Relaxed surfaces of Hf2Ge (P-62m)

Miller indices refer to the conventional cell with roughly a = 7.4 Å, c = 3.8 Å. A slab's termination, or an adsorbate's site, needn't be the most stable one. Unless it was free, the lattice is the bulk crystal's, which may come from another functional.

A (11-21) slab (12 Ge and 24 Hf atoms), relaxed in r2SCAN with the first 18 atoms held:
36
Lattice="8.2397 0 0 -1.5633 8.09 0 0 0 24.176" pbc="T T F"
Ge 1.704 2.065 10.122
Hf 0.015 0.019 10.153
Hf 4.731 5.732 10.622
Hf 4.23 2.569 10.761
Hf 1.72 4.641 10.761
Hf 7.3 2.901 11.182
Hf 1.463 7.718 11.182
Ge 5.824 0.401 11.433
Ge -0.711 5.795 11.433
Ge 3.409 4.13 12.743
Hf 1.72 2.084 12.775
Hf 6.435 7.797 13.244
Hf 5.934 4.634 13.383
Hf 3.424 6.706 13.383
Hf 4.731 1.693 13.804
Hf 0.765 4.966 13.804
Ge 7.529 2.466 14.054
Ge 0.993 7.86 14.054
Ge 6.661 8.071 7.311
Hf 5.018 6.08 7.666
Hf 2.53 0.555 8.106
Hf 0.065 2.589 8.106
Hf 3.013 3.651 8.165
Hf 5.646 0.858 8.704
Ge 5.844 3.704 8.667
Hf -0.229 5.707 8.704
Ge 2.528 6.441 8.667
Hf 3.338 4.045 15.453
Ge 5.035 6.101 15.64
Hf 1.436 1.74 15.815
Hf 6.732 0.663 16.009
Hf -0.627 6.736 16.009
Hf 6.51 3.694 16.211
Hf 2.392 7.092 16.211
Ge 4.365 1.811 16.683
Ge 0.95 4.629 16.683

A (11-20) slab (9 Ge and 18 Hf atoms), relaxed in r2SCAN with the first 9 atoms held:
27
Lattice="3.7474 0 0 0 12.7101 0 0 0 25.2237" pbc="T T F"
Hf 0 2.571 11.169
Hf 0 10.139 11.169
Hf 1.874 0 11.564
Hf 1.874 4.728 12.414
Hf 1.874 7.982 12.414
Ge 1.874 2.118 13.354
Ge 0 6.355 13.354
Ge 1.874 10.592 13.354
Hf 0 0 14.055
Hf 0 4.015 7.737
Hf 0 8.695 7.737
Hf 1.874 6.355 7.821
Hf 1.874 1.788 8.692
Hf 1.874 10.922 8.692
Ge 0 0 9.579
Ge 1.874 4.294 9.758
Ge 1.874 8.416 9.758
Hf 0 6.355 10.373
Hf 0 3.8 14.81
Hf 0 8.91 14.81
Hf 1.874 6.355 15.163
Hf 1.874 1.695 16.198
Hf 1.874 11.015 16.198
Ge 0 0 16.964
Ge 1.874 4.316 16.987
Ge 1.874 8.395 16.987
Hf 0 6.355 17.44

A (10-10) slab (6 Ge and 12 Hf atoms), relaxed in r2SCAN:
18
Lattice="3.7474 0 0 0 7.3382 0 0 0 26.4966" pbc="T T F"
Hf 0 5.695 7.735
Ge 1.874 3.662 8.064
Hf 1.874 0.938 8.25
Ge 0 0.091 9.971
Hf 0 2.977 10.066
Hf 1.874 5.502 10.129
Hf 1.874 0.941 11.702
Ge 1.874 3.671 12.197
Hf 0 5.877 12.652
Hf 0 2.207 13.845
Ge 1.874 0.002 14.299
Hf 1.874 4.61 14.794
Hf 1.874 1.833 16.367
Hf 0 6.646 16.431
Ge 0 3.76 16.525
Hf 1.874 4.607 18.247
Ge 1.874 7.331 18.433
Hf 0 2.026 18.762

A (20-21) slab (30 Ge and 60 Hf atoms), relaxed in r2SCAN with the first 28 atoms held:
90
Lattice="10.4891 0 0 -5.1338 13.7492 0 0 0 27.1178" pbc="T T F"
Ge -1.228 3.458 11.539
Ge -3.795 10.333 11.539
Hf 7.432 1.191 11.598
Hf 4.865 8.065 11.598
Hf 2.107 6.614 12.347
Hf -0.46 13.489 12.347
Hf -0.928 5.902 13.096
Hf -3.494 12.777 13.096
Ge 6.694 6.416 13.155
Ge 4.127 13.291 13.155
Hf 7.351 3.748 13.53
Hf 4.785 10.622 13.53
Hf 2.702 2.012 13.588
Ge 5.355 2 13.559
Hf 4.317 4.781 13.559
Hf 0.135 8.886 13.588
Ge 2.788 8.874 13.559
Hf 1.75 11.655 13.559
Hf -0.379 2.191 14.022
Ge 1.45 4.458 13.963
Hf -2.946 9.065 14.022
Ge -1.117 11.332 13.963
Hf 7.351 0.739 14.771
Hf 4.785 7.614 14.771
Hf 4.317 0.028 15.52
Hf 1.75 6.902 15.52
Ge 1.45 0.541 15.579
Ge -1.117 7.416 15.579
Hf 7.298 4.675 7.782
Ge -2.567 7.273 8.139
Ge 1.319 4.365 8.332
Ge -1.205 11.34 8.332
Hf 4.172 3.997 8.442
Hf 1.618 10.911 8.444
Ge 5.317 13.657 8.479
Hf 1.983 1.747 8.659
Hf -0.462 8.769 8.685
Hf 2.698 13.714 8.748
Hf 5.356 6.82 8.799
Hf -1.028 2.751 8.915
Hf -3.609 9.688 8.885
Ge 6.514 2.376 8.986
Ge 4.002 9.245 9.014
Hf 4.781 0.131 9.306
Hf 2.229 6.945 9.293
Hf -0.721 5.661 9.64
Hf -3.131 12.531 9.836
Hf 4.326 11.737 10.605
Hf 6.88 4.842 10.718
Ge 4.012 5.402 10.79
Ge 1.465 12.301 10.779
Hf -0.013 0.971 11.098
Ge 2.644 1.006 11.135
Hf 4.66 2.723 11.127
Hf 1.612 3.763 11.141
Hf -2.582 7.832 11.053
Ge 0.074 7.804 11.117
Hf 2.084 9.583 11.086
Hf -0.926 10.655 11.148
Hf 5.457 3.007 16.011
Ge 8.127 2.976 15.998
Hf 7.016 5.779 15.963
Hf 2.809 9.866 16.009
Ge 5.469 9.898 15.987
Hf -2.987 11.614 16.008
Hf 4.436 12.663 15.987
Hf -0.37 4.735 16.096
Ge 4.125 5.453 16.322
Ge 1.561 12.328 16.345
Hf 2.37 3.137 16.392
Hf -0.27 10.032 16.51
Hf -3.078 8.642 17.288
Hf -0.356 1.894 17.487
Hf 7.074 0.915 17.829
Hf 4.408 7.839 17.809
Ge 4.247 1.513 18.141
Ge 1.602 8.372 18.105
Hf -0.853 6.813 18.24
Hf -3.373 13.615 18.2
Hf 2.154 5.636 18.292
Hf 7.885 4.05 18.433
Hf -0.3 12.577 18.373
Hf 5.473 10.9 18.464
Ge -2.276 10.845 18.63
Hf 4.858 4.301 18.686
Hf 2.42 11.164 18.658
Ge 6.732 6.473 18.783
Ge 4.296 13.32 18.789
Ge -0.067 4.317 19.052
Hf 2.12 2.735 19.325

A (10-11) slab (12 Ge and 24 Hf atoms), relaxed in r2SCAN with the first 14 atoms held:
36
Lattice="7.3382 0 0 3.6691 7.3777 0 0 0 27.3936" pbc="T T F"
Hf 8.822 4.118 11.344
Hf 10.068 6.928 11.863
Ge 7.338 6.505 12.112
Hf 4.37 1.903 12.65
Ge 7.338 1.903 12.65
Ge 3.669 4.68 13.188
Hf 6.399 4.257 13.438
Hf 5.153 7.067 13.956
Hf 1.879 2.855 14.264
Hf 8.822 6.021 14.572
Hf 6.399 1.453 15.091
Ge 3.669 1.03 15.34
Hf 4.37 3.807 15.878
Ge 7.338 3.807 15.878
Hf 5.046 3.455 7.932
Ge 6.773 0.772 8.067
Hf 5.437 6.697 8.143
Hf 1.649 2.536 8.316
Ge 7.397 4.778 8.759
Hf 2.866 5.428 8.865
Hf 4.31 0.153 9.558
Ge 3.656 2.861 10.128
Hf 6.418 2.39 10.234
Hf 5.23 5.147 10.777
Hf 1.748 0.857 10.865
Ge 3.623 6.547 16.377
Hf 6.404 6.169 16.665
Hf 1.497 1.572 17.07
Hf 9.152 4.736 17.614
Hf 5.152 0.511 17.755
Hf 6.468 3.308 18.433
Ge 3.749 3.042 18.562
Hf 4.422 5.795 18.866
Ge 7.281 5.824 19.312
Ge 7.287 0.99 19.532
Hf 2.544 0.884 19.66

A (21-30) slab (15 Ge and 30 Hf atoms), relaxed in r2SCAN with the first 14 atoms held:
45
Lattice="3.7474 0 0 0 19.415 0 0 0 26.2093" pbc="T T F"
Hf 0 10.237 11.045
Ge 0 0 11.503
Ge 1.874 15.255 12.304
Hf 0 2.805 12.475
Hf 1.874 8.354 12.675
Ge 1.874 11.094 13.105
Hf 1.874 0.355 13.348
Hf 1.874 5.158 13.29
Hf 0 13.307 13.392
Hf 0 17.171 13.447
Ge 0 6.934 13.905
Ge 1.874 2.774 14.706
Hf 0 9.739 14.877
Hf 1.874 15.288 15.077
Ge 1.874 1.468 7.656
Hf 0 8.19 7.914
Hf 1.874 14.158 7.947
Ge 1.874 16.748 8.297
Hf 1.874 5.87 8.44
Hf 1.874 10.561 8.487
Hf 0 18.977 8.598
Hf 0 3.262 8.704
Ge 0 12.496 8.93
Ge 1.874 8.258 9.963
Hf 0 15.286 10.09
Hf 1.874 1.472 10.338
Ge 1.874 4.214 10.69
Hf 0 6.355 10.949
Hf 1.874 12.823 10.885
Hf 1.874 17.651 10.883
Ge 1.874 18.079 15.498
Hf 1.874 7.332 15.697
Hf 1.874 12.083 15.693
Hf 0 0.828 15.812
Hf 0 4.7 15.842
Ge 0 13.876 16.364
Hf 0 16.633 17.086
Ge 1.874 9.662 17.244
Hf 1.874 2.844 17.605
Ge 1.874 5.615 17.837
Hf 0 7.656 17.972
Hf 0 11.62 18.044
Hf 1.874 18.896 18.151
Hf 1.874 14.288 18.264
Ge 0 1.294 18.666

A (21-31) slab (18 Ge and 36 Hf atoms), relaxed in r2SCAN with the first 18 atoms held:
54
Lattice="8.2397 0 0 0.141 10.4882 0 0 0 26.3611" pbc="T T F"
Hf 4.731 6.331 11.544
Hf 1.463 8.393 11.59
Ge 4.261 9.205 11.639
Ge 1.704 2.655 11.976
Hf 1.72 5.308 11.952
Ge 7.529 6.594 12.313
Hf 0.015 0.681 12.519
Hf 4.23 3.303 12.47
Hf 7.3 3.729 12.794
Hf 3.026 0.56 13.612
Hf 6.435 8.986 13.567
Ge 5.824 1.371 13.662
Ge 3.409 5.31 13.999
Hf 3.424 7.963 13.974
Ge 0.993 9.249 14.336
Hf 1.72 3.336 14.541
Hf 5.934 5.958 14.492
Hf 0.765 6.384 14.817
Ge 0.659 3.717 7.602
Hf 1.403 1.098 7.722
Ge 6.62 7.788 7.734
Hf 6.24 3.087 7.794
Hf 6.598 0.026 7.888
Ge 4.156 1.235 8.222
Hf 0.951 8.52 8.352
Hf 4.981 5.854 8.473
Hf 4.075 8.946 8.892
Hf 2.968 3.59 9.471
Hf 7.958 5.697 9.53
Ge 2.515 6.521 9.512
Hf 8.211 2.639 10.005
Ge 8.374 10.454 9.975
Ge 5.76 3.945 10.318
Hf 6.676 8.479 10.434
Hf 2.522 0.632 10.472
Hf 5.596 1.069 10.773
Hf 8.002 1.134 15.599
Hf 4.757 3.199 15.645
Ge 7.553 4.016 15.693
Hf 5.035 0.128 16.018
Ge 5.17 7.965 16.003
Ge 2.537 1.436 16.274
Hf 3.447 6.031 16.698
Hf 7.664 8.669 16.733
Hf 2.48 9.122 16.734
Hf 6.527 5.813 17.497
Hf 1.49 3.719 17.589
Ge 1.008 6.686 17.695
Hf 6.759 2.723 18.027
Hf 0.901 0.755 18.448
Ge 4.427 4.1 18.393
Ge 6.474 0.076 18.494
Hf 3.957 1.338 18.526
Hf 4.821 8.571 18.523

A (30-31) slab (36 Ge and 72 Hf atoms), relaxed in r2SCAN:
108
Lattice="7.3382 0 0 0 25.8284 0 0 0 26.0647" pbc="T T F"
Ge 0.899 25.542 7.305
Hf 3.973 25.567 7.711
Hf 6.392 23.667 7.935
Hf 1.214 21.341 8.048
Hf 4.979 8.621 8.217
Hf 2.73 10.724 8.219
Ge 7.299 18.855 8.409
Ge 3.697 22.982 8.375
Hf 1.996 1.803 8.464
Ge 3.73 5.993 8.488
Ge 0.041 10.08 8.45
Hf 5.495 14.591 8.661
Ge 3.279 16.141 8.73
Hf 2.636 18.733 8.797
Hf 6.386 5.861 8.898
Ge 7.183 3.272 9.072
Hf 5.292 20.746 9.06
Hf 1.679 7.879 9.169
Hf 6.473 0.689 9.41
Hf 4.426 3.323 9.535
Hf 0.655 16.244 9.534
Hf 1.591 24.521 9.746
Hf 5.186 11.57 9.834
Hf 2.831 13.684 9.818
Hf 5.413 17.596 9.965
Hf 1.853 4.829 10.096
Ge 0.057 13.486 10.229
Ge 3.709 0.604 10.283
Ge 7.3 22.161 10.255
Ge 3.657 9.26 10.453
Hf 2.708 21.729 10.622
Hf 5.124 23.978 10.709
Hf 6.417 8.923 10.813
Hf 1.498 11.059 10.893
Ge 0.095 6.496 11.244
Ge 3.736 19.335 11.158
Hf 0.669 19.388 11.161
Hf 4.369 6.528 11.272
Hf 1.486 1.998 11.524
Hf 2.735 16.895 11.548
Hf 5.166 14.888 11.634
Hf 6.417 4.088 11.654
Ge 7.318 25.419 11.963
Ge 7.281 16.791 12.129
Hf 5.544 21.057 12.104
Ge 3.639 3.882 12.153
Ge 3.678 12.478 12.183
Hf 1.898 8.172 12.267
Hf 2.714 25.149 12.518
Hf 5.159 1.403 12.574
Hf 6.408 12.237 12.58
Hf 1.467 14.334 12.646
Hf 0.712 22.693 12.93
Ge 3.642 22.7 12.913
Hf 4.381 9.795 13.134
Ge 7.312 9.788 13.151
Hf 5.136 18.154 13.419
Hf 1.49 5.257 13.491
Hf 6.383 7.339 13.547
Hf 2.739 20.251 13.485
Hf 5.567 24.316 13.798
Ge 7.308 2.777 13.912
Ge 3.612 15.697 13.936
Ge 0.009 20.01 13.882
Hf 1.874 11.431 13.961
Ge 3.649 7.069 14.101
Hf 2.748 2.572 14.411
Hf 1.497 17.6 14.431
Hf 5.155 4.662 14.541
Hf 6.404 15.593 14.517
Hf 0.699 0.131 14.793
Ge 3.764 0.164 14.82
Hf 4.338 13.1 14.903
Ge 0.067 13.153 14.906
Hf 5.167 21.429 15.172
Hf 2.748 23.565 15.252
Hf 1.455 8.51 15.355
Hf 6.377 10.759 15.443
Ge 7.326 23.228 15.611
Ge 0.04 6.056 15.782
Ge 3.631 10.326 15.81
Ge 3.726 19.002 15.835
Hf 5.522 1.83 15.969
Hf 1.744 14.892 16.1
Hf 6.5 18.804 16.247
Hf 1.517 20.918 16.23
Hf 5.26 7.967 16.318
Hf 0.757 3.337 16.529
Hf 4.324 16.244 16.531
Hf 2.803 5.971 16.655
Hf 5.348 24.609 16.896
Ge 3.514 3.388 16.992
Hf 1.623 11.742 17.004
Hf 2.717 0.798 17.167
Hf 6.305 13.755 17.268
Ge 6.948 16.347 17.335
Hf 1.826 17.897 17.403
Ge 0.061 0.667 17.577
Hf 5.665 4.857 17.601
Ge 3.71 22.408 17.614
Ge 0.028 9.506 17.69
Ge 3.63 13.633 17.656
Hf 6.4 21.764 17.845
Hf 1.31 23.867 17.848
Hf 4.884 11.147 18.016
Hf 2.723 8.821 18.129
Hf 0.304 6.921 18.353
Ge 4.568 6.946 18.76
